Relaxed structures from a DFT study of HNEtMe adsorbed on α-quartz SiO2(0001) with 9.7 geminal silanols per nm²

They can include metastable forms and reference structures, such as a clean host or a free molecule. Learned potentials proposed many of the starting structures, and made any amorphous part.

A slab (C3H37NO84Si35), relaxed in r2SCAN+rVV10 with the first 56 atoms held:
160
Lattice="12.8783 0 0 -6.4392 11.153 0 0 0 30" pbc="T T F"
O 4.898 0.035 5
H 0.004 0.703 5.009
O 0.299 1.628 5
H 8.283 2.296 5.009
O 8.578 3.221 5
H 3.683 3.89 5.009
O 3.978 4.815 5
H -0.916 5.483 5.009
O -0.621 6.408 5
H 7.363 7.076 5.009
O 7.658 8.001 5
H 2.764 8.669 5.009
O 3.058 9.595 5
H -1.836 10.263 5.009
H 6.634 0.006 5.192
H 2.035 1.599 5.192
H 10.314 3.192 5.192
H 5.714 4.786 5.192
H 1.115 6.379 5.192
H -3.485 7.972 5.192
H 4.794 9.565 5.192
O 7.541 0.274 5.441
O 2.942 1.867 5.441
O -1.658 3.46 5.441
O 6.621 5.053 5.441
O 2.022 6.647 5.441
O -2.578 8.24 5.441
O 5.701 9.833 5.441
Si 4.106 0.968 6.098
Si -0.493 2.562 6.098
Si 7.786 4.155 6.098
Si 3.187 5.748 6.098
Si -1.413 7.341 6.098
Si 6.866 8.935 6.098
Si 2.267 10.528 6.098
O 9.677 0.513 6.697
O 5.077 2.107 6.697
O 0.478 3.7 6.697
O 8.757 5.293 6.697
O 4.157 6.887 6.697
O -0.442 8.48 6.697
O -5.042 10.073 6.697
O -0.869 1.538 7.291
O 7.41 3.131 7.291
O 2.81 4.724 7.291
O -1.789 6.317 7.291
O 6.49 7.911 7.291
O 1.891 9.504 7.291
O -2.709 11.097 7.291
Si 10.744 0.739 7.89
Si 6.144 2.333 7.89
Si 1.545 3.926 7.89
Si -3.054 5.519 7.89
Si 5.224 7.113 7.89
Si 0.625 8.706 7.89
Si -3.974 10.299 7.89
O 4.822 10.469 8.442
O 6.597 0.912 8.502
O 2.024 2.52 8.517
O 10.289 4.093 8.478
O 5.693 5.693 8.485
O 1.09 7.286 8.485
O -3.494 8.886 8.498
O 10.07 1.563 9.1
O 5.462 3.167 9.094
O 0.852 4.773 9.089
O 9.165 6.361 9.103
O 4.525 7.941 9.081
O -0.056 9.538 9.098
O -4.656 11.141 9.089
Si 4.487 9.447 9.643
Si 1.75 1.472 9.718
Si 10.021 3.062 9.693
Si 5.42 4.66 9.695
Si 0.821 6.265 9.707
Si -3.757 7.854 9.714
Si -0.114 11.028 9.713
O 3.015 9.719 10.227
O 4.869 0.054 10.393
O 0.291 1.679 10.386
O 8.561 3.256 10.355
O 3.97 4.856 10.378
O -0.605 6.508 10.429
O 7.653 8.058 10.369
O 7.453 0.118 10.847
O -1.715 3.311 10.81
O 6.565 4.898 10.809
O 1.981 6.499 10.808
O 5.586 9.647 10.807
O 2.882 1.677 10.858
O -2.629 8.1 10.85
Si 2.355 10.585 11.42
Si 4.164 0.961 11.532
Si -0.423 2.626 11.485
Si 7.856 4.197 11.465
Si 3.268 5.811 11.478
Si -1.319 7.448 11.544
Si 6.9 8.989 11.454
O 9.855 0.54 11.927
O -4.962 10.141 11.936
O 0.652 3.716 11.992
O 8.941 5.283 11.957
O 4.348 6.896 11.979
O 5.24 2.029 12.073
O -0.283 8.534 12.11
O 2.031 9.646 12.676
O 3.67 0.103 12.82
O -0.896 1.812 12.8
O 7.4 3.376 12.775
O 2.808 4.999 12.799
O -1.818 6.588 12.827
O 6.489 8.167 12.786
Si 10.719 0.901 13.248
Si 6.196 2.435 13.322
Si 1.557 4.096 13.282
Si -3.062 5.658 13.266
Si 5.244 7.256 13.278
Si 0.719 8.942 13.347
Si -4.111 10.473 13.265
O 2.29 2.86 14.026
O -2.336 4.423 14.019
O 5.997 6.007 13.989
O 5.018 10.809 13.981
O 6.96 1.248 14.081
H 0.995 6.758 14.138
O 1.402 7.641 14.067
H -3.944 8.251 14.05
O -3.665 9.188 14.135
H 4.616 9.934 14.148
H 6.705 0.247 14.172
O 1.456 0.332 14.216
H 8.815 1.594 14.23
O 9.776 1.791 14.242
H 1.867 1.982 14.151
H 4.308 3.211 14.249
H 10.141 3.54 14.158
H -0.336 4.81 14.242
H 5.602 5.127 14.158
H 7.885 6.299 14.218
O 8.833 6.537 14.245
H 0.502 0.132 14.253
O 5.266 3.37 14.31
O 0.618 4.998 14.275
H 3.357 7.954 14.263
O 4.317 8.135 14.296
O 0.034 9.963 14.348
H -0.938 9.801 15.299
H -2.591 9.474 15.58
H 4.217 0.643 15.651
H -0.553 7.377 15.868
N -1.758 9.801 16.089
H -2.277 7.13 16.203
C 4.485 0.042 16.519
C -1.326 7.448 16.634
H 5.419 0.422 16.931
C -1.415 8.861 17.175
H 3.693 0.108 17.265
H -1.069 6.754 17.433
H -0.461 9.186 17.594
H -2.174 8.941 17.96
